Relaxed crystal structures

Ag2GeSe2S (Cmc21), relaxed in r2SCAN:
{"group": "Cmc2_1", "cell": {"a": 12.289, "b": 7.234, "c": 6.592}, "sites": [["Ag", "8b", 0.1415, 0.1538, 0], ["Ge", "4a", 0, 0.3443, 0.4782], ["Se", "8b", 0.1608, 0.1952, 0.3947], ["S", "4a", 0, 0.3646, 0.838]]}

SrAg2GeSe4 (I-4), relaxed in r2SCAN:
{"group": "I-4", "cell": {"a": 6.07, "c": 12.655}, "sites": [["Ag", "2a", 0, 0, 0], ["Ag", "2c", 0, 0.5, 0.25], ["Sr", "2b", 0, 0, 0.5], ["Ge", "2d", 0, 0.5, 0.75], ["Se", "8g", 0.251, 0.2975, 0.6433]]}

AgGePS (Pca21), relaxed in r2SCAN:
{"group": "Pca2_1", "cell": {"a": 6.725, "b": 8.064, "c": 6.356}, "sites": [["Ag", "4a", 0.1045, 0.6504, -0.015], ["Ge", "4a", 0.088, 0.1172, -0.0376], ["P", "4a", 0.0826, 0.1172, 0.3374], ["S", "4a", 0.033, 0.639, 0.3788]]}
